Relaxed structures from a DFT study of interstitial O in amorphous In-Ga-Zn oxide (In:Ga:Zn = 2:1:1)

They can include metastable forms and reference structures, such as a clean host or a free molecule. Learned potentials proposed many of the starting structures, and made any amorphous part.

A periodic cell (Ga18In36O100Zn18), relaxed in r2SCAN:
172
Lattice="12.9428 0 0 0 12.9428 0 0 0 12.9428" pbc="T T T"
O 8.749 11.599 0.023
O 1.895 2.735 0.162
O 9.257 3.9 0.231
O 3.121 5.73 0.189
O 6.979 8.856 0.171
O 2.422 12.551 0.445
In 12.382 9.323 0.532
O 10.096 0.93 0.628
O 9.974 8.647 0.737
Zn 5.497 10.066 0.742
In 3.627 1.373 0.783
O 12.287 2.942 0.873
Zn 7.122 7.141 0.945
Zn 8.494 9.912 0.931
In 5.118 4.961 1.034
In 1.11 6.437 1.015
O 3.68 9.479 1.213
O 11.199 11.226 1.307
O 6.083 11.74 1.416
Zn 2.652 11.156 1.739
Ga 0.926 2.909 1.921
Ga 8.717 4.53 1.929
Zn 9.409 12.338 1.928
In 7.117 2.022 1.997
O 12.473 7.72 1.987
O 0.842 10.295 2.037
In 10.84 2.084 2.146
O 10.785 5.189 2.068
O 5.545 6.849 2.129
O 5.098 1.675 2.328
O 1.009 4.743 2.326
O 8.336 6.347 2.343
In 10.303 7.23 2.275
O 6.759 4.129 2.36
Ga 12.398 11.533 2.646
O 2.409 2.032 2.683
O 3.894 4.657 2.702
O 9.031 2.887 2.83
O 2.296 7.079 2.818
O 8.441 10.613 2.824
O 7.821 0.29 2.929
In 4.163 8.183 2.976
O 0.349 0.081 3.129
Ga 6.775 11.58 3.101
In 0.966 8.689 3.333
O 10.58 0.349 3.402
Zn 12.109 4.633 3.409
O 3.107 12.074 3.405
O 12.433 2.714 3.457
Ga 2.348 5.293 3.477
O 5.465 9.802 3.481
In 6.467 5.813 3.747
Ga 2.043 0.56 3.751
In 4.398 2.991 3.777
O 11.708 10.493 3.979
O 10.106 7.854 4.281
In 9.643 10.084 4.506
In 8.884 0.984 4.618
O 2.795 9.212 4.603
O 12.818 5.769 4.713
In 12.156 0.971 4.8
O 5.035 7.154 4.803
In 4.152 10.947 4.844
O 6.065 12.059 4.787
Zn 6.171 8.72 5
O 5.445 4.423 5.13
O 2.601 4.501 5.085
Zn 11.657 7.315 5.245
O 0.222 8.584 5.184
O 1.326 1.335 5.35
O 7.27 2.26 5.278
O 7.894 5.588 5.313
O 4.101 1.756 5.392
O 7.939 9.182 5.474
Zn 5.852 0.926 5.555
O 8.838 11.964 5.602
Zn 8.74 7.342 5.691
O 10.447 1.729 5.79
Ga 12.472 10.35 5.765
Ga 7.071 3.986 5.969
O 12.614 12.203 6.069
In 4.068 5.796 6.253
Ga 2.053 8.643 6.289
In 2.488 2.78 6.405
Ga 0.553 5.68 6.427
O 5.399 9.889 6.438
O 10.791 9.871 6.378
O 3.111 11.904 6.378
O 2.1 6.769 6.508
In 7.181 11.016 6.62
Zn 1.397 12.695 6.65
O 12.024 6.725 7.08
Zn 10.173 11.533 7.057
O 0.812 9.822 7.166
O 5.924 12.89 7.394
O 0.808 4.143 7.461
Ga 9.955 1.685 7.55
O 3.604 4.159 7.636
O 8.878 7.546 7.635
Ga 4.066 12.717 7.711
O 6.841 4.393 7.778
O 3.194 8.982 7.781
O 2.681 1.133 7.903
O 5.091 6.831 7.894
Zn 12.577 8.369 7.94
O 8.155 1.802 8.02
Ga 4.992 8.8 7.951
O 10.434 0.044 8.194
O 10.382 3.308 8.235
O 8.636 10.786 8.226
In 7.212 6.535 8.425
Zn 5.184 3.641 8.639
Zn 10.564 6.501 8.71
Ga 6.82 0.856 8.829
Zn 2.116 4.717 8.823
O 6.619 8.971 8.771
Ga 9.117 9.073 8.765
Zn 8.511 3.655 8.867
O 12.94 1.674 8.954
O 10.924 8.615 9.008
O 3.914 11.501 9.039
In 2.111 10.259 9.054
In 12.156 3.702 9.167
O 5.426 1.886 9.421
O 8.924 5.546 9.375
O 0.419 11.511 9.395
Ga 1.773 1.468 9.482
O 12.152 5.729 9.601
O 0.796 8.57 9.612
In 11.875 0.049 9.698
Zn 9.05 12.152 9.787
O 1.632 3.188 10.276
O 2.356 5.888 10.295
In 4.476 6.458 10.261
In 12.189 9.891 10.301
O 7.287 12.764 10.266
O 4.692 4.354 10.432
O 6.592 6.72 10.437
O 4.39 8.527 10.549
O 10.645 11.236 10.499
O 8.709 8.789 10.636
O 7.799 3.302 10.733
O 2.343 0.39 10.803
O 10.063 0.72 10.788
In 0.439 6.875 10.852
In 6.536 8.952 10.9
In 4.122 12.059 11.009
O 11.384 3.317 11.193
In 8.05 5.349 11.339
O 2.521 10.653 11.263
In 5.899 2.516 11.42
In 2.918 4.103 11.691
O 11.728 8.295 11.675
O 5.677 10.778 11.744
O 12.721 0.382 11.751
Ga 9.914 8.061 11.843
Ga 1.295 12.107 11.893
In 9.259 2.171 11.957
In 0.156 2.389 11.951
O 4.969 0.627 12.143
O 12.865 10.825 12.145
O 9.746 6.284 12.152
In 3.099 8.841 12.182
O 0.146 5.446 12.425
In 10.827 12.238 12.395
O 3.951 6.776 12.474
In 6.897 12.47 12.456
O 1.252 8.058 12.644
In 11.154 4.785 12.782
O 7.344 1.622 12.879
O 4.538 3.235 12.873
O 6.778 5.513 12.918

A periodic cell (Ga18In36O100Zn18), relaxed in HSE06:
172
Lattice="12.9428 0 0 0 12.9428 0 0 0 12.9428" pbc="T T T"
O 8.741 11.613 0.037
O 1.891 2.735 0.14
O 9.274 3.892 0.225
O 3.09 5.704 0.183
O 6.971 8.861 0.177
O 2.439 12.549 0.435
In 12.4 9.316 0.533
O 10.096 0.935 0.638
In 3.63 1.378 0.769
O 9.946 8.62 0.752
Zn 5.499 10.077 0.751
O 12.291 2.928 0.87
Zn 7.116 7.136 0.942
Zn 8.494 9.92 0.939
In 5.128 4.948 1.021
In 1.096 6.433 1.014
O 3.681 9.475 1.214
O 11.207 11.219 1.294
O 6.096 11.747 1.423
Zn 2.645 11.159 1.741
Ga 0.924 2.913 1.906
Ga 8.736 4.535 1.917
Zn 9.407 12.352 1.935
In 7.123 2.032 1.994
O 12.482 7.73 1.99
In 10.838 2.091 2.146
O 10.794 5.202 2.057
O 5.544 6.83 2.128
O 0.839 10.284 2.057
O 5.101 1.698 2.306
O 6.769 4.131 2.333
O 1.015 4.743 2.326
O 8.343 6.34 2.33
In 10.305 7.228 2.285
O 2.399 2.022 2.649
Ga 12.392 11.517 2.645
O 3.904 4.633 2.677
O 9.037 2.901 2.813
O 2.309 7.073 2.809
O 8.445 10.636 2.838
O 7.819 0.318 2.946
In 4.173 8.168 2.97
O 0.333 0.072 3.122
Ga 6.79 11.61 3.103
In 0.992 8.675 3.333
O 10.569 0.374 3.405
O 12.426 2.71 3.448
Zn 12.113 4.629 3.413
O 3.09 12.075 3.409
Ga 2.372 5.283 3.452
O 5.44 9.794 3.474
Ga 2.025 0.564 3.723
In 6.473 5.801 3.731
In 4.411 2.989 3.766
O 11.673 10.522 3.987
O 10.107 7.856 4.28
In 9.637 10.085 4.517
In 8.89 0.977 4.636
O 2.801 9.205 4.611
O 12.797 5.763 4.732
In 12.158 0.969 4.788
O 5.046 7.142 4.78
In 4.151 10.946 4.827
O 6.059 12.054 4.781
Zn 6.159 8.731 4.988
O 5.459 4.421 5.104
O 2.626 4.51 5.065
Zn 11.671 7.33 5.242
O 0.22 8.614 5.162
O 1.337 1.357 5.323
O 7.288 2.253 5.294
O 7.892 5.588 5.293
O 4.118 1.784 5.386
O 7.935 9.186 5.46
Zn 5.855 0.923 5.564
O 8.821 11.962 5.616
Zn 8.733 7.346 5.693
O 10.458 1.694 5.805
Ga 12.472 10.364 5.756
Ga 7.076 3.988 5.952
O 12.651 12.21 6.038
In 4.074 5.804 6.233
Ga 2.058 8.65 6.298
In 2.504 2.795 6.386
Ga 0.547 5.696 6.438
O 5.405 9.891 6.433
O 10.801 9.884 6.378
O 3.136 11.912 6.36
O 2.103 6.776 6.494
In 7.18 11.002 6.622
Zn 1.428 12.721 6.612
O 12.025 6.744 7.084
Zn 10.149 11.524 7.075
O 0.81 9.815 7.163
O 5.918 12.891 7.407
O 0.82 4.156 7.458
Ga 9.973 1.67 7.567
O 3.616 4.169 7.611
O 8.826 7.557 7.642
Ga 4.063 12.708 7.713
O 6.85 4.384 7.76
O 5.12 6.848 7.838
O 3.195 8.991 7.798
O 2.68 1.139 7.891
Zn 12.547 8.398 7.944
Ga 4.995 8.795 7.934
O 8.176 1.783 8.04
O 10.453 0.032 8.214
O 10.401 3.292 8.244
O 8.623 10.776 8.232
In 7.198 6.506 8.414
Zn 5.187 3.653 8.636
Zn 10.567 6.502 8.73
Ga 6.823 0.855 8.834
Zn 2.141 4.712 8.822
O 6.58 9.016 8.805
Ga 9.082 9.062 8.786
Zn 8.521 3.641 8.87
O 12.941 1.671 8.994
O 10.895 8.613 9.024
In 2.091 10.251 9.067
O 3.874 11.519 9.051
In 12.166 3.698 9.17
O 5.448 1.904 9.427
O 8.915 5.538 9.361
O 0.399 11.485 9.412
Ga 1.782 1.465 9.477
O 12.164 5.72 9.597
O 0.769 8.572 9.625
In 11.885 0.04 9.72
Zn 9.062 12.163 9.799
O 1.662 3.181 10.263
O 2.358 5.891 10.3
In 4.478 6.454 10.331
In 12.173 9.885 10.325
O 7.302 12.78 10.276
O 4.679 4.365 10.425
O 6.586 6.714 10.409
O 10.65 11.246 10.531
O 4.397 8.501 10.626
O 8.691 8.784 10.656
O 2.331 0.374 10.793
O 10.078 0.732 10.812
O 7.799 3.306 10.75
In 0.442 6.869 10.846
In 6.523 8.961 10.911
In 4.11 12.049 11.019
O 11.426 3.325 11.19
In 8.039 5.354 11.32
O 2.527 10.638 11.268
In 5.903 2.504 11.419
In 2.918 4.092 11.683
O 11.714 8.303 11.695
O 5.675 10.793 11.748
O 12.721 0.367 11.768
Ga 9.904 8.054 11.858
Ga 1.297 12.095 11.894
In 9.24 2.16 11.973
In 0.154 2.366 11.953
O 4.963 0.624 12.132
O 9.741 6.269 12.117
In 3.087 8.834 12.208
O 12.885 10.807 12.154
O 0.115 5.479 12.432
In 10.82 12.248 12.409
O 3.915 6.736 12.518
In 6.891 12.467 12.456
O 1.252 8.047 12.647
In 11.149 4.784 12.761
O 7.335 1.616 12.884
O 4.542 3.234 12.851
O 6.76 5.527 12.886

A periodic cell (Ga18In36O99Zn18), relaxed in r2SCAN:
171
Lattice="12.9428 0 0 0 12.9428 0 0 0 12.9428" pbc="T T T"
O 8.746 11.613 0.037
O 3.213 5.811 0.078
O 1.881 2.702 0.191
O 9.228 3.936 0.216
O 6.998 8.877 0.206
In 12.376 9.294 0.541
O 2.434 12.53 0.454
O 10.095 0.949 0.636
O 9.989 8.654 0.737
In 3.628 1.372 0.785
Zn 5.498 10.062 0.775
O 12.275 2.962 0.88
In 1.325 6.345 0.939
Zn 8.515 9.923 0.948
In 5.009 5.041 0.992
Zn 7.125 7.147 0.963
O 3.672 9.476 1.256
O 11.201 11.232 1.309
O 6.072 11.75 1.427
Zn 2.635 11.163 1.779
Ga 0.924 2.901 1.93
Ga 8.724 4.541 1.936
Zn 9.405 12.357 1.934
In 7.103 2.049 1.991
O 12.473 7.69 1.973
O 10.772 5.178 2.073
O 5.53 6.891 2.131
O 0.843 10.277 2.053
In 10.836 2.1 2.158
O 5.096 1.659 2.345
O 6.756 4.163 2.303
O 1.013 4.734 2.337
O 8.342 6.362 2.333
In 10.324 7.23 2.277
Ga 12.407 11.525 2.644
O 2.414 2.042 2.713
O 9.022 2.898 2.833
O 3.909 4.691 2.753
O 2.303 7.066 2.837
O 8.444 10.632 2.835
O 7.815 0.31 2.928
In 4.147 8.186 3.025
O 0.354 0.077 3.132
Ga 6.777 11.602 3.104
In 0.933 8.633 3.316
O 10.577 0.358 3.403
Zn 12.124 4.647 3.395
O 3.106 12.084 3.426
O 12.436 2.716 3.463
Ga 2.332 5.284 3.506
O 5.463 9.813 3.476
In 6.432 5.791 3.724
Ga 2.041 0.567 3.771
In 4.374 2.978 3.771
O 11.702 10.497 3.979
O 10.108 7.852 4.287
In 9.647 10.091 4.511
In 8.881 0.981 4.621
O 2.8 9.21 4.617
O 12.824 5.771 4.721
In 12.154 0.969 4.8
O 5.048 7.151 4.822
In 4.155 10.953 4.849
O 6.069 12.066 4.794
Zn 6.196 8.723 4.966
O 5.437 4.407 5.131
O 2.582 4.497 5.114
O 0.225 8.585 5.185
O 7.273 2.254 5.281
O 7.867 5.598 5.315
Zn 11.655 7.315 5.258
O 1.318 1.335 5.368
O 4.094 1.754 5.404
O 7.946 9.197 5.472
Zn 5.847 0.931 5.557
O 8.847 11.966 5.618
Zn 8.73 7.348 5.678
O 10.446 1.723 5.794
Ga 12.479 10.349 5.754
Ga 7.069 3.978 5.956
O 12.616 12.199 6.066
In 4.068 5.785 6.254
Ga 2.058 8.639 6.293
In 2.484 2.78 6.422
Ga 0.558 5.677 6.437
O 5.407 9.883 6.404
O 10.807 9.859 6.384
O 3.111 11.905 6.393
O 2.106 6.769 6.51
In 7.183 11.024 6.63
Zn 1.393 12.694 6.657
O 12.026 6.726 7.091
Zn 10.182 11.514 7.072
O 0.824 9.826 7.161
O 5.926 12.884 7.399
O 0.811 4.138 7.472
Ga 9.958 1.662 7.553
O 3.614 4.162 7.646
O 8.815 7.578 7.631
Ga 4.066 12.733 7.718
O 6.844 4.353 7.774
O 3.194 8.963 7.819
O 2.683 1.146 7.924
O 5.102 6.837 7.9
Zn 12.566 8.384 7.939
Ga 4.999 8.819 7.899
O 8.161 1.778 8.036
O 10.449 0.028 8.203
O 10.394 3.28 8.243
O 8.639 10.774 8.234
In 7.246 6.443 8.377
Zn 5.18 3.597 8.641
Zn 10.588 6.495 8.74
Ga 6.824 0.836 8.844
Zn 2.115 4.71 8.84
Ga 9.108 9.065 8.787
Zn 8.532 3.622 8.887
O 6.489 9.113 8.867
O 0.015 1.692 9.008
O 10.911 8.594 9.016
In 2.082 10.293 9.024
O 3.896 11.512 9.039
In 12.154 3.702 9.181
O 5.422 1.856 9.433
O 8.966 5.518 9.363
O 0.39 11.518 9.384
Ga 1.797 1.499 9.514
O 12.182 5.725 9.603
O 0.786 8.589 9.608
In 11.873 0.065 9.72
Zn 9.05 12.139 9.804
O 2.395 5.953 10.241
In 4.516 6.4 10.152
O 1.669 3.218 10.313
O 6.624 6.695 10.346
In 12.185 9.893 10.315
O 7.287 12.741 10.277
O 4.698 4.33 10.435
O 10.641 11.232 10.527
O 8.696 8.782 10.649
O 7.789 3.307 10.738
O 2.339 0.389 10.819
O 10.058 0.724 10.796
In 0.462 6.882 10.845
O 4.456 8.259 11.012
In 6.529 8.927 10.961
In 4.128 12.069 11.005
O 11.378 3.323 11.207
O 2.521 10.66 11.232
In 8.041 5.35 11.35
In 5.884 2.525 11.434
O 11.732 8.286 11.67
O 12.716 0.381 11.777
In 2.911 4.173 11.76
Ga 9.917 8.063 11.846
O 5.645 10.771 11.77
Ga 1.293 12.113 11.912
In 9.255 2.183 11.967
In 0.155 2.397 11.962
O 4.97 0.625 12.147
O 9.747 6.285 12.144
O 12.892 10.803 12.159
In 3.023 8.927 12.261
O 0.176 5.434 12.407
In 10.82 12.248 12.411
In 6.886 12.466 12.467
O 1.245 8.049 12.657
In 11.169 4.801 12.793
O 6.654 5.62 12.833
O 7.341 1.623 12.88
O 4.533 3.218 12.896

A periodic cell (Ga18In36O100Zn18, charge -1, net moment 1 μB), relaxed in r2SCAN:
172
Lattice="12.9428 0 0 0 12.9428 0 0 0 12.9428" pbc="T T T"
O 8.749 11.631 0.013
O 9.157 4 0.129
O 7.025 8.888 0.089
O 1.837 2.71 0.261
O 2.423 12.514 0.444
In 12.382 9.274 0.503
O 10.123 0.963 0.637
O 9.992 8.688 0.636
Zn 5.508 10.067 0.681
In 3.595 1.348 0.806
Zn 6.971 7.139 0.807
Zn 8.505 9.927 0.903
O 12.236 2.994 0.954
In 1.453 6.274 0.95
In 4.907 4.897 1.129
O 3.694 9.515 1.213
O 11.203 11.238 1.294
O 6.089 11.754 1.36
Zn 2.642 11.151 1.781
Ga 8.745 4.544 1.885
Zn 9.38 12.354 1.92
Ga 0.924 2.953 2.009
O 5.462 6.868 1.997
O 12.377 7.749 1.994
O 0.835 10.293 1.998
In 7.047 2.048 2.056
O 10.716 5.203 2.054
O 8.288 6.393 2.148
In 10.827 2.054 2.228
O 6.77 4.199 2.173
In 10.272 7.281 2.203
O 5.015 1.803 2.381
O 1.003 4.783 2.4
O 2.345 1.961 2.73
O 2.228 7.161 2.718
Ga 12.391 11.482 2.656
O 9.002 2.919 2.774
O 8.441 10.601 2.817
O 7.811 0.292 2.913
O 3.744 4.849 2.856
In 4.13 8.181 2.994
Ga 6.735 11.569 3.067
O 0.304 0.027 3.201
Zn 12.103 4.66 3.326
In 0.875 8.686 3.31
O 10.542 0.307 3.444
O 5.494 9.858 3.367
O 3.108 12.107 3.391
O 12.404 2.717 3.522
In 6.54 5.835 3.601
Ga 1.995 0.52 3.844
In 4.083 3.043 3.835
Ga 2.145 5.491 3.828
O 11.765 10.337 3.952
O 10.059 7.8 4.236
O 2.785 9.267 4.483
In 9.626 10.054 4.51
O 5.296 7.221 4.633
In 8.849 0.871 4.684
O 12.94 5.702 4.693
O 6.031 12.096 4.72
Zn 6.297 8.841 4.834
In 4.149 10.972 4.817
In 12.141 0.944 4.867
O 2.423 4.035 4.941
O 5.515 4.405 4.978
O 7.294 2.216 5.237
O 7.961 5.529 5.216
Zn 11.618 7.25 5.184
O 0.228 8.418 5.238
O 2.654 6.718 5.361
Zn 5.818 0.923 5.48
O 1.279 1.142 5.488
O 4.116 1.787 5.5
O 7.99 9.154 5.555
Zn 8.734 7.291 5.703
O 8.8 11.903 5.66
O 10.422 1.726 5.807
Ga 12.445 10.193 5.79
Ga 7.106 3.946 5.873
In 4.391 5.81 6.098
O 12.345 12.108 6.098
Ga 2.047 8.444 6.166
O 10.74 9.783 6.348
O 5.394 9.914 6.291
O 3.135 12.045 6.316
In 2.419 2.729 6.527
Ga 0.214 5.416 6.49
Zn 1.259 12.236 6.561
O 1.096 10.072 6.846
In 7.182 10.933 6.817
O 11.537 6.336 6.919
Zn 10.286 11.56 6.989
O 1.255 6.785 7.33
O 5.96 12.866 7.392
O 0.8 4.024 7.532
O 3.628 4.403 7.543
O 5.411 6.972 7.508
Ga 10.041 1.72 7.592
O 6.803 4.32 7.687
O 8.873 7.478 7.668
O 3.19 8.766 7.694
Ga 5.011 8.79 7.747
Ga 4.06 12.847 7.663
O 8.216 1.796 8.011
O 2.916 1.372 8.089
O 10.413 0.04 8.226
Zn 12.626 7.596 8.217
O 8.777 10.72 8.248
O 10.487 3.328 8.318
In 7.218 6.38 8.354
Zn 2.241 5.407 8.51
Zn 10.421 6.076 8.536
Zn 5.069 3.639 8.599
Ga 9.339 9.007 8.683
Ga 6.849 0.859 8.797
O 6.372 9.398 8.77
O 0.027 1.577 8.863
Zn 8.467 3.538 8.893
O 11.13 8.622 8.889
In 2.118 10.219 8.851
O 3.843 11.536 8.921
O 0.422 11.463 9.245
In 12.33 3.657 9.256
O 5.484 1.912 9.386
O 8.862 5.39 9.373
Ga 1.761 1.475 9.511
O 12.225 5.816 9.479
O 0.874 8.534 9.58
In 11.91 0.007 9.679
Zn 9.098 12.122 9.759
In 12.263 9.869 10.22
O 7.346 12.768 10.231
O 2.371 5.873 10.338
O 6.686 6.786 10.316
O 1.386 3.099 10.433
O 4.666 4.251 10.452
O 8.782 8.787 10.521
O 10.704 11.224 10.504
O 2.333 0.367 10.808
O 10.074 0.716 10.815
O 7.754 3.283 10.765
In 6.575 9.017 10.815
In 0.51 6.848 10.924
In 4.139 12.071 10.89
In 4.755 6.231 11.092
O 2.543 10.656 11.134
O 11.383 3.336 11.227
O 4.539 8.246 11.181
In 5.832 2.515 11.425
In 8.042 5.317 11.385
O 11.772 8.264 11.609
In 2.781 4.076 11.664
O 5.677 10.813 11.68
O 12.713 0.321 11.753
Ga 9.946 8.071 11.764
Ga 1.326 12.078 11.893
In 9.215 2.16 11.988
O 4.949 0.612 12.098
In 0.092 2.323 12.071
O 9.752 6.297 12.092
O 0.009 10.741 12.099
In 2.989 8.991 12.242
In 10.818 12.237 12.397
In 6.884 12.491 12.426
O 0.18 5.424 12.465
O 6.323 5.635 12.611
O 1.275 8.003 12.685
In 11.164 4.799 12.802
O 7.308 1.631 12.918
O 4.442 3.174 12.885
O 3.312 5.76 12.885

A periodic cell (Ga18In36O100Zn18, charge -1, net moment 1 μB), relaxed in HSE06:
172
Lattice="12.9428 0 0 0 12.9428 0 0 0 12.9428" pbc="T T T"
O 8.732 11.638 0.021
O 9.183 3.98 0.126
O 7.013 8.883 0.113
O 1.837 2.69 0.237
O 2.433 12.513 0.438
In 12.387 9.276 0.501
O 10.096 0.963 0.648
O 9.968 8.661 0.648
Zn 5.502 10.074 0.692
In 3.599 1.349 0.79
Zn 6.97 7.127 0.819
O 12.237 2.96 0.929
In 1.487 6.258 0.938
Zn 8.506 9.929 0.903
In 4.916 4.876 1.123
O 3.686 9.509 1.223
O 11.221 11.235 1.265
O 6.1 11.753 1.373
Zn 2.634 11.16 1.79
Ga 8.745 4.548 1.868
Zn 9.371 12.373 1.921
In 7.044 2.052 2.04
Ga 0.914 2.937 1.964
O 10.723 5.214 2.039
O 5.455 6.85 2.006
O 12.364 7.789 2.01
O 0.837 10.29 2.021
In 10.815 2.069 2.209
O 6.764 4.196 2.169
O 8.292 6.382 2.157
In 10.275 7.277 2.212
O 5.014 1.815 2.358
O 0.99 4.763 2.361
Ga 12.388 11.486 2.641
O 2.338 1.995 2.732
O 8.997 2.93 2.759
O 3.709 4.814 2.811
O 2.225 7.13 2.762
O 8.458 10.625 2.819
O 7.801 0.319 2.926
In 4.137 8.185 2.979
Ga 6.76 11.577 3.071
O 0.303 0.032 3.185
Zn 12.101 4.665 3.315
In 0.879 8.677 3.305
O 10.539 0.341 3.432
O 5.489 9.854 3.385
O 3.112 12.129 3.392
O 12.386 2.724 3.504
In 6.525 5.83 3.6
Ga 1.99 0.539 3.815
In 4.103 3.055 3.814
Ga 2.088 5.451 3.787
O 11.739 10.378 3.95
O 10.092 7.798 4.239
O 2.802 9.302 4.461
In 9.637 10.054 4.503
O 5.232 7.191 4.621
In 8.86 0.891 4.676
O 0.079 5.686 4.67
O 6.06 12.09 4.736
In 12.14 0.959 4.844
In 4.174 10.993 4.796
Zn 6.25 8.803 4.865
O 2.559 4.188 5.034
O 5.523 4.407 4.964
O 7.946 5.542 5.192
Zn 11.659 7.286 5.209
O 0.25 8.478 5.237
O 7.311 2.221 5.258
O 1.29 1.191 5.449
Zn 5.822 0.939 5.497
O 4.121 1.82 5.471
O 2.632 6.846 5.487
O 7.98 9.162 5.493
O 8.811 11.915 5.636
Zn 8.739 7.301 5.686
O 10.427 1.699 5.819
Ga 12.445 10.253 5.774
Ga 7.113 3.96 5.864
In 4.347 5.754 6.096
O 12.386 12.149 6.063
Ga 2.082 8.605 6.161
O 10.758 9.808 6.342
O 5.406 9.915 6.316
O 3.175 12.063 6.287
In 2.439 2.734 6.517
Ga 0.22 5.388 6.484
Zn 1.298 12.283 6.516
In 7.187 10.965 6.722
O 1.101 10.142 6.842
O 11.566 6.322 6.894
Zn 10.245 11.544 7.007
O 1.343 6.693 7.275
O 5.955 12.879 7.396
O 0.782 3.967 7.5
O 5.383 6.954 7.474
Ga 10.039 1.685 7.602
O 3.639 4.369 7.57
O 6.818 4.329 7.676
O 8.812 7.502 7.65
O 3.18 8.836 7.716
Ga 4.063 12.832 7.673
Ga 5.002 8.773 7.761
O 8.222 1.784 8.035
O 2.888 1.343 8.065
O 10.419 0.012 8.242
Zn 12.673 7.576 8.213
O 8.716 10.706 8.22
O 10.492 3.283 8.326
In 7.192 6.386 8.35
Zn 2.248 5.373 8.53
Zn 5.106 3.646 8.614
Zn 10.435 6.228 8.577
Ga 9.272 9.005 8.707
Ga 6.85 0.856 8.81
O 6.342 9.303 8.831
O 0.01 1.562 8.922
Zn 8.512 3.553 8.888
O 11.051 8.526 8.914
In 2.089 10.234 8.899
O 3.818 11.549 8.938
In 12.319 3.655 9.236
O 8.874 5.42 9.35
O 0.377 11.423 9.274
O 5.489 1.91 9.398
Ga 1.76 1.462 9.507
O 12.268 5.814 9.456
O 0.856 8.529 9.587
In 11.899 12.928 9.709
Zn 9.088 12.115 9.766
In 12.217 9.829 10.218
O 7.338 12.768 10.246
O 6.67 6.743 10.313
O 1.42 3.083 10.428
O 2.366 5.858 10.356
O 4.673 4.251 10.464
O 10.692 11.207 10.53
O 8.751 8.778 10.552
O 2.314 0.334 10.794
O 10.082 0.722 10.837
O 7.759 3.289 10.767
In 0.515 6.841 10.926
In 6.551 8.994 10.855
In 4.131 12.065 10.902
In 4.765 6.21 11.121
O 2.562 10.641 11.141
O 11.436 3.362 11.211
O 4.547 8.209 11.266
In 5.838 2.506 11.422
In 8.039 5.318 11.353
O 11.76 8.256 11.631
In 2.796 4.057 11.652
O 5.664 10.812 11.693
O 12.706 0.3 11.781
Ga 9.935 8.056 11.776
Ga 1.317 12.062 11.898
In 9.195 2.146 11.991
In 0.097 2.304 12.039
O 4.944 0.606 12.093
O 9.741 6.278 12.074
O 0.044 10.695 12.087
In 2.983 8.992 12.256
In 10.787 12.251 12.398
In 6.872 12.483 12.425
O 0.162 5.46 12.486
O 6.339 5.623 12.618
O 1.294 7.985 12.702
In 11.167 4.793 12.782
O 7.294 1.625 12.912
O 4.448 3.162 12.87
O 3.317 5.725 12.888
